Relaxed structures from a DFT study of interstitial O near the interface of amorphous HfO2 on amorphous In3GaZn2O8

They can include metastable forms and reference structures, such as a clean host or a free molecule. Learned potentials proposed many of the starting structures, and made any amorphous part.

A periodic cell (Ga10Hf40In30O161Zn20, charge -1, net moment 1 μB), relaxed in r2SCAN:
261
Lattice="11 0 0 0 11 0 0 0 26.6804" pbc="T T T"
O 4.349 5.709 0.329
In 1.74 9.237 0.27
O 5.058 10.991 0.531
Ga 0.865 4.059 0.749
O 3.487 8.239 0.737
O 10.535 5.373 0.915
In 9.646 1.816 0.959
Zn 5.058 1.857 1.109
O 0.423 7.765 1.126
O 7.011 5.301 1.44
Zn 6.926 7.396 1.437
O 7.443 9.62 1.476
O 8.879 7.326 1.588
In 9.647 9.371 1.805
O 0.604 2.593 1.916
O 0.738 10.178 1.929
O 1.957 5.016 2.007
In 4.858 9.499 1.98
In 1.889 0.928 2.062
In 3.678 6.479 2.111
Zn 7.246 0.407 2.239
In 8.898 5.258 2.341
Ga 0.751 6.436 2.403
O 9.266 0.385 2.48
O 3.59 2.121 2.469
O 6.469 2.279 2.467
Zn 5.944 4.112 2.479
O 9.167 3.193 2.749
O 5.394 7.599 2.765
O 3.145 10.381 3.002
Zn 3.052 3.772 3.323
O 2.137 7.304 3.301
O 4.61 5.009 3.482
O 5.817 10.717 3.51
O 10.531 5.906 3.67
In 1.567 9.205 3.766
Zn 4.265 0.818 3.924
Zn 7.765 2.428 3.948
O 10.298 9.082 3.907
In 0.004 3.394 3.974
O 0.737 1.274 4.24
O 7.906 5.641 4.226
In 9.983 0.128 4.535
In 5.786 6.597 4.673
In 9.259 7.374 4.686
O 1.879 3.87 4.836
O 8.046 0.715 4.923
O 7.304 8.113 4.852
In 6.654 9.965 5.298
O 3.619 1.303 5.594
O 7.061 3.116 5.634
O 9.805 3.696 5.625
O 3.865 6.9 5.713
Ga 8.084 4.667 5.843
O 1.867 9.156 5.823
In 1.629 1.312 6.202
In 2.609 5.275 6.21
O 4.755 9.692 6.282
O 6.325 5.513 6.356
O 10.745 0.093 6.518
O 9.909 7.982 6.553
Ga 3.413 8.443 6.599
Zn 5.476 3.584 6.842
In 7.627 1.464 6.952
Zn 0.327 9.215 6.992
Ga 4.348 0.331 7.137
O 7.535 10.381 7.139
O 5.601 1.654 7.426
O 8.82 5.374 7.424
O 0.995 5.613 7.422
O 3.814 4.256 7.495
In 10.569 4.045 7.65
O 2.645 0.382 7.855
O 0.865 2.37 7.89
Ga 9.135 7.122 7.942
O 9.1 2.367 8.053
Zn 6.451 6.079 8.17
O 2.946 8.106 8.405
In 10.346 0.622 8.548
O 7.538 7.628 8.717
O 6.353 4.101 8.763
O 0.515 9.763 8.89
Zn 1.385 6.724 8.976
In 6.998 9.733 9.012
O 4.912 10.491 9.043
O 10.392 7.067 9.3
Zn 2.103 2.094 9.35
Zn 5.441 1.377 9.516
In 4.352 4.507 9.533
In 2.63 9.995 9.455
O 7.313 1.182 9.637
In 8.041 3.414 9.692
O 9.059 10.054 9.709
O 10.047 4.306 9.785
O 5.346 6.433 9.788
O 3.978 2.518 9.88
O 2.667 5.682 10.175
Ga 10.498 8.83 10.285
O 10.446 1.249 10.504
In 3.724 7.442 10.602
O 2.262 0.599 10.713
Ga 9.74 5.958 10.806
O 1.328 7.951 10.784
O 6.465 9.168 11.01
O 7.962 5.32 11.142
In 8.537 0.582 11.21
O 1.637 3.082 11.167
In 6.96 7.137 11.164
O 9.143 7.74 11.351
O 3.531 9.319 11.399
In 10.604 3.095 11.596
O 8.497 2.717 11.655
Ga 5.12 10.208 11.717
Zn 0.759 0.432 11.878
In 3.507 2.011 11.93
O 5.398 1.006 12
In 2.001 4.917 12.065
O 10.822 9.727 12.089
O 4.024 4.144 12.162
O 10.842 5.306 12.181
O 5.019 7.022 12.426
In 1.324 8.354 12.837
Zn 7.939 4.01 12.918
O 8.011 10.694 12.984
O 10.758 1.551 13.157
Ga 4.801 5.378 13.24
In 9.127 8.851 13.152
O 2.511 1.045 13.53
O 2.253 6.512 13.465
O 7.501 7.698 13.695
O 5.142 10.058 13.654
O 6.464 4.88 13.761
O 1.165 3.948 13.942
Zn 5.678 8.215 13.89
O 10.641 7.604 13.972
O 7.246 2.496 14.176
Hf 6.516 0.561 14.297
O 9.152 4.758 14.369
Hf 0.029 5.674 14.428
Zn 3.33 10.498 14.396
Zn 9.759 0.784 14.701
Hf 1.145 2.097 14.707
O 2.251 8.814 14.71
Zn 7.778 6.229 14.831
O 4.951 1.868 15.037
O 4.271 5.286 15.038
O 0.489 0.011 15.419
Hf 3.104 6.972 15.419
O 8.178 0.151 15.464
Hf 5.847 3.719 15.508
O 10.348 2.49 15.641
O 4.886 8.012 15.628
O 1.526 5.834 15.958
O 5.911 10.839 16.23
O 2.408 2.428 16.264
O 7.077 5.223 16.324
O 10.082 5.88 16.315
O 3.105 10.751 16.348
O 7.475 2.626 16.37
Hf 9.214 3.954 16.425
Hf 1.343 9.753 16.666
Hf 4.369 1.222 16.891
O 7.59 7.872 17.003
Hf 5.823 8.91 17.178
O 4.892 3.328 17.256
O 2.538 7.837 17.327
Hf 7.815 0.762 17.369
O 10.832 8.254 17.365
O 0.05 3.999 17.672
Hf 0.616 6.378 17.698
O 9.535 10.581 17.682
Hf 1.921 3.268 17.968
Hf 7.062 5.987 18.239
O 8.556 4.517 18.259
Hf 9.031 8.698 18.265
O 5.98 1.221 18.399
O 9.185 1.929 18.369
O 5.284 7.356 18.367
O 4.506 9.871 18.541
O 7.248 9.957 18.526
O 1.299 10.611 18.506
O 3.384 1.939 18.703
O 2.161 5.124 18.744
O 0.877 2.025 19.176
Hf 10.464 0.45 19.296
O 5.947 4.859 19.325
Hf 3.576 8.111 19.323
Hf 5.288 3.016 19.414
O 8.326 7.101 19.438
Hf 9.987 3.565 19.476
O 10.649 5.816 19.525
O 1.461 7.658 19.739
O 9.995 9.376 19.999
Hf 5.906 10.662 20.045
Hf 2.513 0.629 20.075
O 6.829 2.481 20.545
O 3.609 6.555 20.643
O 4.521 0.983 20.741
Hf 1.505 5.725 20.653
O 2.732 9.647 20.72
O 9.825 1.855 20.784
O 8.726 4.455 20.785
O 5.117 9.003 20.937
O 0.658 0.104 21.038
O 0.491 3.924 21.035
O 4.293 3.659 21.127
Hf 9.276 6.316 21.12
Hf 0.705 9.009 21.189
O 7.37 10.657 21.372
O 2.314 1.871 21.713
O 0.085 6.927 21.898
Hf 0.343 2.091 22.101
Hf 7.482 3.479 22.058
O 8.028 7.592 22.081
Hf 4.393 5.46 22.183
O 6.403 5.197 22.392
O 2.26 5.595 22.539
Hf 4.163 2.111 22.637
Hf 3.916 9.098 22.578
Hf 8.219 9.507 22.654
O 1.968 8.515 22.818
O 10.228 9.367 22.808
O 8.838 5.333 23.112
O 4.208 10.993 23.125
O 6.188 2.331 23.293
O 8.891 2.584 23.327
O 4.797 7.333 23.288
O 4.043 4.026 23.61
O 0.63 0.633 23.746
O 0.444 3.21 23.824
Hf 7.259 6.573 23.811
Hf 1.358 6.83 23.829
O 7.282 8.631 24.258
O 8.621 10.895 24.264
O 3.227 1.808 24.556
Hf 9.736 4.167 24.556
Hf 7.528 1.681 24.717
Hf 10.515 10.216 24.697
O 6.143 0.155 24.944
O 10.935 5.876 24.908
O 3.738 9.17 24.874
O 5.768 5.758 25.009
O 2.808 6.269 25.058
O 0.597 8.472 25.245
Hf 4.134 0.091 25.268
Hf 1.195 1.857 25.292
O 8.068 3.484 25.543
O 8.404 6.269 25.511
Hf 3.887 4.278 25.582
Hf 4.489 7.352 25.594
Hf 7.301 9.853 26.078
O 10.85 0.534 26.213
O 10.626 3.097 26.21
O 9.307 9.123 26.221
O 5.311 3.105 26.349
O 2.193 3.486 26.284
Zn 6.772 4.669 26.325
Hf 10.046 7.09 26.355
O 2.395 0.296 26.522
O 6.055 8.26 26.551
O 7.942 0.926 26.667

A periodic cell (Ga10Hf40In30O161Zn20, charge +1, net moment 1 μB), relaxed in r2SCAN:
261
Lattice="11 0 0 0 11 0 0 0 26.6804" pbc="T T T"
O 4.352 5.743 0.332
In 1.727 9.252 0.271
O 5.08 0.005 0.507
Ga 0.837 4.088 0.74
O 3.479 8.261 0.722
O 10.502 5.392 0.904
In 9.627 1.838 0.953
Zn 5.068 1.873 1.077
O 0.407 7.783 1.128
O 7.002 5.3 1.419
Zn 6.904 7.386 1.419
O 7.413 9.66 1.478
O 8.852 7.343 1.582
In 9.607 9.391 1.792
O 0.578 2.617 1.908
O 0.69 10.214 1.896
In 1.869 0.955 1.985
O 1.939 5.058 1.973
In 4.862 9.506 1.956
In 3.652 6.508 2.111
Zn 7.214 0.421 2.28
In 8.878 5.26 2.33
O 3.563 2.157 2.399
Zn 5.919 4.12 2.446
Ga 0.727 6.453 2.409
O 9.225 0.407 2.474
O 6.416 2.273 2.505
O 9.131 3.194 2.75
O 5.384 7.608 2.752
O 3.12 10.407 2.919
Zn 3.018 3.795 3.273
O 2.108 7.338 3.3
O 4.59 5.015 3.46
O 5.774 10.71 3.532
O 10.5 5.909 3.662
In 1.526 9.25 3.695
Zn 4.237 0.863 3.809
O 10.255 9.081 3.885
Zn 7.741 2.437 3.96
In 10.975 3.381 3.971
O 0.665 1.263 4.239
O 7.876 5.613 4.224
In 9.92 0.117 4.509
In 5.763 6.575 4.647
In 9.229 7.366 4.659
O 1.839 3.93 4.763
O 7.984 0.691 4.934
O 7.277 8.088 4.869
In 6.63 9.938 5.304
O 3.468 1.347 5.457
O 9.759 3.639 5.624
O 3.826 6.909 5.646
O 7.022 3.09 5.668
Ga 8.063 4.646 5.842
O 1.841 9.311 5.752
In 1.507 1.15 6.194
In 2.587 5.269 6.168
O 6.301 5.506 6.349
O 4.731 9.707 6.303
O 10.631 0.03 6.512
O 9.89 7.926 6.543
Ga 3.349 8.461 6.497
Zn 5.47 3.58 6.83
Ga 4.234 0.409 6.854
In 7.594 1.426 6.951
Zn 0.299 9.169 6.95
O 7.466 10.346 7.185
O 5.534 1.555 7.41
O 3.801 4.231 7.446
O 8.796 5.311 7.436
O 0.989 5.519 7.427
In 10.549 3.97 7.64
O 2.711 0.303 7.867
O 0.806 2.242 7.88
Ga 9.142 7.044 7.929
O 9.044 2.322 8.078
Zn 6.381 6.055 8.152
O 2.839 8.069 8.236
In 10.253 0.557 8.556
O 6.324 4.074 8.783
O 7.538 7.55 8.754
O 0.475 9.748 8.844
Zn 1.45 6.698 8.919
In 7.033 9.672 9.069
Zn 2.134 1.919 9.234
O 10.414 7.01 9.275
Zn 5.356 1.243 9.418
In 4.304 4.458 9.486
In 2.603 9.789 9.459
O 4.922 10.247 9.551
O 7.252 1.141 9.669
In 7.995 3.333 9.743
O 9.041 10.009 9.748
O 3.934 2.452 9.809
O 10.026 4.238 9.774
O 5.273 6.436 9.788
O 2.64 5.609 10.184
Ga 10.502 8.772 10.228
O 10.359 1.182 10.514
O 2.276 0.45 10.692
O 1.405 7.974 10.656
Ga 9.786 5.879 10.767
In 7.002 7.06 10.991
In 3.719 7.206 10.975
O 1.616 3.012 11.118
O 7.985 5.247 11.174
O 6.709 9.129 11.201
In 8.422 0.548 11.298
O 9.166 7.628 11.315
Ga 5.114 9.996 11.513
In 10.596 3.024 11.557
Zn 0.688 0.341 11.737
O 5.209 0.9 11.715
O 3.509 9.111 11.684
In 3.38 2.014 11.845
O 8.529 2.702 11.754
O 10.866 9.619 12.031
O 4.032 4.093 12.109
In 2.01 4.827 12.082
O 10.859 5.223 12.182
O 6.391 1.27 12.459
O 5.345 6.817 12.499
In 1.406 8.334 12.754
Zn 8.041 4.179 12.905
O 10.905 1.506 13.13
In 9.197 8.706 13.096
O 2.552 6.565 13.238
O 8.4 10.678 13.198
Ga 4.965 5.158 13.256
O 2.729 1.033 13.576
O 5.32 10.017 13.585
O 6.406 4.202 13.825
O 10.759 7.465 13.873
Zn 5.866 8.123 13.923
O 1.261 3.89 13.956
O 7.706 7.68 14.042
Zn 3.477 10.361 14.331
Hf 6.521 0.474 14.382
O 9.28 4.425 14.421
Hf 0.01 5.545 14.391
Zn 9.796 0.56 14.505
Hf 1.284 1.968 14.64
O 2.255 8.822 14.655
O 4.34 5.352 15.024
O 5.242 1.953 15.138
Hf 3.133 7.023 15.338
O 0.498 0.046 15.424
O 8.181 0.442 15.526
O 10.352 2.469 15.558
Zn 8.29 6.789 15.579
O 4.896 8.067 15.617
Hf 5.807 3.925 15.777
O 1.498 5.917 15.847
O 2.45 2.381 16.238
O 9.977 5.974 16.23
O 5.863 10.783 16.233
O 3.138 10.746 16.271
O 7.454 2.805 16.419
O 7.065 5.409 16.394
Hf 9.171 3.94 16.513
Hf 1.401 9.76 16.689
Hf 4.353 1.228 16.879
O 7.642 7.967 17.061
Hf 5.809 8.952 17.206
O 2.49 7.876 17.258
Hf 7.821 0.955 17.409
O 4.625 3.453 17.354
O 10.802 8.324 17.373
O 0.147 4.122 17.556
Hf 0.661 6.455 17.659
O 9.5 10.719 17.737
Hf 2.058 3.357 17.91
O 9.324 2.154 18.174
O 5.948 1.299 18.346
O 8.641 4.703 18.285
Hf 7.076 6.067 18.363
O 5.298 7.395 18.407
Hf 9.055 8.835 18.368
O 4.496 9.922 18.532
O 7.233 10.042 18.539
O 1.333 10.692 18.478
O 3.381 1.904 18.689
O 2.193 5.229 18.706
O 0.93 2.172 19.12
Hf 10.541 0.593 19.248
O 5.988 4.848 19.343
Hf 3.619 8.176 19.404
Hf 5.253 3.029 19.461
Hf 10.111 3.716 19.452
O 10.705 5.896 19.5
O 8.348 7.213 19.507
O 1.515 7.75 19.742
O 10.042 9.488 20.018
Hf 2.535 0.7 20.117
Hf 5.91 10.71 20.055
O 6.864 2.481 20.491
Hf 1.552 5.808 20.65
O 4.542 1.062 20.744
O 9.852 1.966 20.682
O 3.644 6.591 20.663
O 8.772 4.511 20.763
O 2.739 9.732 20.754
O 5.095 9.04 20.912
O 0.66 0.204 21.015
O 0.528 4.011 21.039
O 4.298 3.708 21.146
Hf 9.311 6.37 21.162
Hf 0.724 9.092 21.215
O 7.347 10.68 21.392
O 2.312 1.945 21.734
O 0.123 6.997 21.881
Hf 7.513 3.507 22.003
Hf 0.327 2.159 22.103
O 8.044 7.632 22.099
Hf 4.414 5.51 22.235
O 6.429 5.221 22.381
O 2.276 5.655 22.543
Hf 3.921 9.145 22.614
Hf 4.169 2.167 22.669
Hf 8.226 9.545 22.673
O 1.983 8.572 22.835
O 10.242 9.411 22.805
O 4.205 0.046 23.119
O 8.871 5.391 23.094
O 6.211 2.372 23.245
O 8.934 2.622 23.264
O 4.824 7.378 23.28
O 4.05 4.064 23.631
O 0.612 0.688 23.728
O 0.465 3.27 23.817
Hf 7.267 6.607 23.814
Hf 1.363 6.875 23.843
O 7.284 8.669 24.266
O 8.635 10.935 24.25
Hf 9.745 4.213 24.543
O 3.231 1.85 24.567
Hf 7.543 1.71 24.675
Hf 10.52 10.258 24.705
O 6.145 0.203 24.917
O 10.939 5.917 24.911
O 3.763 9.205 24.858
O 5.764 5.794 24.998
O 2.813 6.307 25.058
O 0.595 8.51 25.244
Hf 4.137 0.127 25.267
Hf 1.19 1.899 25.279
O 8.057 3.519 25.475
O 8.404 6.283 25.501
Hf 3.873 4.314 25.606
Hf 4.497 7.383 25.602
Hf 7.284 9.904 26.084
O 10.856 0.575 26.209
O 10.608 3.125 26.192
O 9.294 9.161 26.219
O 5.308 3.146 26.349
O 2.179 3.513 26.289
Zn 6.773 4.686 26.298
Hf 10.032 7.119 26.36
O 2.392 0.312 26.506
O 7.938 0.972 26.635
O 6.053 8.291 26.554

A periodic cell (Ga10Hf40In30O161Zn20, charge +1, net moment 1 μB), relaxed in r2SCAN:
261
Lattice="11 0 0 0 11 0 0 0 26.6804" pbc="T T T"
O 4.356 5.712 0.331
In 1.733 9.244 0.273
O 5.072 10.984 0.513
Ga 0.85 4.074 0.738
O 3.481 8.243 0.734
In 9.63 1.827 0.946
O 10.524 5.388 0.912
Zn 5.074 1.861 1.053
O 0.408 7.78 1.131
O 6.998 5.289 1.439
Zn 6.918 7.386 1.426
O 7.429 9.63 1.48
O 8.866 7.331 1.596
In 9.638 9.38 1.797
O 0.587 2.608 1.91
O 0.729 10.193 1.93
In 1.88 0.943 2.012
O 1.948 5.03 1.997
In 4.871 9.491 1.967
In 3.67 6.484 2.108
Zn 7.232 0.4 2.251
In 8.889 5.257 2.324
O 3.575 2.154 2.39
Ga 0.743 6.446 2.402
O 9.25 0.394 2.477
O 6.405 2.25 2.511
Zn 5.924 4.102 2.469
O 9.14 3.191 2.747
O 5.396 7.594 2.768
O 3.152 10.402 2.96
Zn 3.026 3.777 3.295
O 2.132 7.309 3.31
O 4.596 5.005 3.486
O 5.819 10.69 3.547
O 10.532 5.885 3.669
In 1.587 9.223 3.748
Zn 4.303 0.877 3.783
Zn 7.763 2.397 3.934
O 10.304 9.077 3.898
In 10.987 3.411 3.953
O 0.71 1.292 4.234
O 7.914 5.636 4.218
In 9.991 0.117 4.511
In 5.791 6.58 4.654
In 9.268 7.37 4.669
O 1.865 3.86 4.826
O 8.052 0.676 4.941
O 7.307 8.085 4.915
In 6.675 9.944 5.334
O 3.538 1.381 5.43
O 7.078 3.087 5.632
O 9.807 3.658 5.639
O 3.886 6.902 5.734
Ga 8.106 4.648 5.816
O 1.907 9.197 5.818
In 1.575 1.355 6.183
In 2.622 5.264 6.176
O 6.33 5.472 6.325
O 4.777 9.718 6.367
O 10.749 0.092 6.518
O 9.93 7.999 6.539
Ga 3.426 8.446 6.603
Ga 4.274 0.444 6.836
Zn 5.509 3.582 6.796
In 7.675 1.454 6.928
Zn 0.358 9.221 6.979
O 7.508 10.382 7.214
O 5.605 1.572 7.37
O 3.824 4.19 7.436
O 8.822 5.375 7.405
O 1.019 5.575 7.417
In 10.564 4.029 7.659
O 2.749 0.41 7.845
O 0.871 2.345 7.916
Ga 9.163 7.117 7.91
O 9.098 2.337 8.094
Zn 6.506 6.038 8.116
O 2.988 8.112 8.419
In 10.36 0.603 8.549
O 7.566 7.6 8.732
O 6.393 4.061 8.756
O 0.585 9.774 8.892
Zn 1.408 6.692 8.959
In 7.077 9.718 9.1
O 10.418 7.044 9.261
Zn 5.456 1.324 9.354
Zn 2.13 2.08 9.353
In 4.375 4.491 9.454
In 2.706 9.989 9.451
O 4.966 10.416 9.6
O 7.306 1.202 9.748
O 5.349 6.425 9.702
O 9.123 10.056 9.723
O 4.036 2.488 9.803
In 8.047 3.356 9.775
O 10.062 4.267 9.792
O 2.687 5.622 10.144
Ga 10.567 8.787 10.262
O 10.486 1.252 10.502
In 3.732 7.367 10.587
O 2.369 0.576 10.758
Ga 9.802 5.925 10.774
O 1.317 7.863 10.77
In 7.001 7.087 10.992
O 6.668 9.139 11.145
O 1.702 3.037 11.187
O 7.997 5.272 11.155
In 8.594 0.576 11.253
O 9.162 7.673 11.303
O 3.518 9.145 11.529
In 10.66 3.07 11.636
Ga 5.13 10.13 11.584
Zn 0.773 0.364 11.776
In 3.683 2.053 11.83
O 8.556 2.708 11.801
O 10.854 9.678 12.037
O 4.06 4.14 12.077
In 2.048 4.89 12.072
O 10.877 5.27 12.167
O 5.422 0.907 12.253
O 5.297 6.809 12.428
In 1.406 8.362 12.816
Zn 8.092 4.26 12.913
O 10.895 1.458 13.143
In 9.149 8.78 13.077
O 8.214 10.758 13.105
Ga 5.027 5.164 13.21
O 2.648 0.033 13.406
O 2.26 6.47 13.47
O 5.327 9.793 13.583
O 2.697 1.357 13.655
O 6.409 4.121 13.771
O 10.694 7.586 13.914
Zn 5.869 7.95 13.935
O 1.112 3.899 13.964
O 7.718 7.657 14.004
Hf 6.326 0.443 14.23
O 9.223 4.713 14.406
Hf 0.045 5.669 14.393
Zn 9.64 0.599 14.559
Hf 0.917 2.105 14.83
O 2.161 8.681 14.808
Zn 3.78 9.82 14.798
O 4.369 5.346 14.971
O 5.187 1.962 15.077
Hf 3.064 6.882 15.432
O 0.346 10.97 15.403
O 7.966 0.428 15.465
Zn 8.331 6.764 15.537
O 4.797 8.079 15.605
O 10.166 2.41 15.651
Hf 5.811 3.915 15.75
O 1.491 5.778 15.981
O 5.622 10.697 16.058
O 2.36 2.377 16.235
O 10.02 6.024 16.284
O 2.998 10.76 16.317
O 7.448 2.841 16.411
Hf 9.176 3.99 16.433
O 7.025 5.438 16.35
Hf 1.249 9.76 16.657
Hf 4.263 1.255 16.818
O 7.623 7.955 17.03
Hf 5.802 8.948 17.213
O 4.597 3.433 17.296
Hf 7.798 0.998 17.376
O 2.477 7.789 17.356
O 10.771 8.316 17.4
O 0.075 4.072 17.588
Hf 0.619 6.446 17.735
O 9.466 10.706 17.69
Hf 1.973 3.336 17.937
O 5.896 1.282 18.247
O 8.603 4.672 18.249
O 9.203 2.082 18.338
Hf 7.061 6.039 18.333
Hf 9.009 8.832 18.346
O 5.265 7.368 18.355
O 4.473 9.877 18.524
O 7.183 10.054 18.478
O 1.249 10.679 18.481
O 3.332 1.894 18.666
O 2.146 5.172 18.769
O 0.867 2.141 19.153
Hf 10.458 0.559 19.279
O 5.949 4.818 19.297
Hf 3.541 8.128 19.331
Hf 5.21 3.004 19.418
Hf 10.033 3.675 19.464
O 10.648 5.858 19.527
O 8.313 7.202 19.49
O 1.433 7.701 19.744
O 9.979 9.484 20.017
Hf 5.878 10.693 20.044
Hf 2.482 0.658 20.079
O 6.803 2.426 20.466
O 4.499 1.029 20.707
Hf 1.501 5.771 20.684
O 3.603 6.591 20.656
O 2.705 9.682 20.71
O 9.811 1.941 20.759
O 8.693 4.501 20.752
O 5.096 9.042 20.918
O 0.632 0.168 21.026
O 4.28 3.686 21.123
O 0.471 3.991 21.064
Hf 9.267 6.351 21.16
Hf 0.684 9.064 21.209
O 7.344 10.663 21.357
O 2.294 1.916 21.706
O 0.08 6.973 21.902
Hf 7.467 3.451 21.981
Hf 0.32 2.135 22.105
O 8.006 7.624 22.094
Hf 4.397 5.488 22.205
O 6.41 5.186 22.375
Hf 4.138 2.137 22.643
O 2.261 5.636 22.557
Hf 3.904 9.115 22.58
Hf 8.194 9.539 22.669
O 1.955 8.555 22.819
O 10.207 9.396 22.808
O 4.186 0.016 23.104
O 8.858 5.388 23.1
O 6.177 2.338 23.243
O 8.87 2.62 23.293
O 4.804 7.352 23.272
O 4.033 4.044 23.61
O 0.602 0.664 23.739
O 0.433 3.241 23.826
Hf 7.253 6.587 23.807
Hf 1.351 6.866 23.85
O 7.266 8.65 24.27
O 8.607 10.928 24.264
O 3.212 1.825 24.55
Hf 9.72 4.197 24.545
Hf 7.505 1.711 24.699
Hf 10.499 10.242 24.703
O 6.126 0.181 24.924
O 10.927 5.901 24.913
O 3.744 9.18 24.856
O 5.753 5.774 24.995
O 2.802 6.293 25.07
O 0.586 8.497 25.248
Hf 4.122 0.103 25.254
Hf 1.179 1.881 25.283
O 8.059 3.502 25.525
O 8.392 6.271 25.511
Hf 3.878 4.293 25.585
Hf 4.488 7.367 25.596
Hf 7.276 9.882 26.082
O 10.845 0.554 26.218
O 10.61 3.117 26.201
O 9.288 9.143 26.223
O 5.32 3.111 26.309
O 2.185 3.499 26.282
Zn 6.768 4.692 26.311
Hf 10.03 7.106 26.356
O 2.39 0.301 26.512
O 6.044 8.272 26.564
O 7.917 0.951 26.66
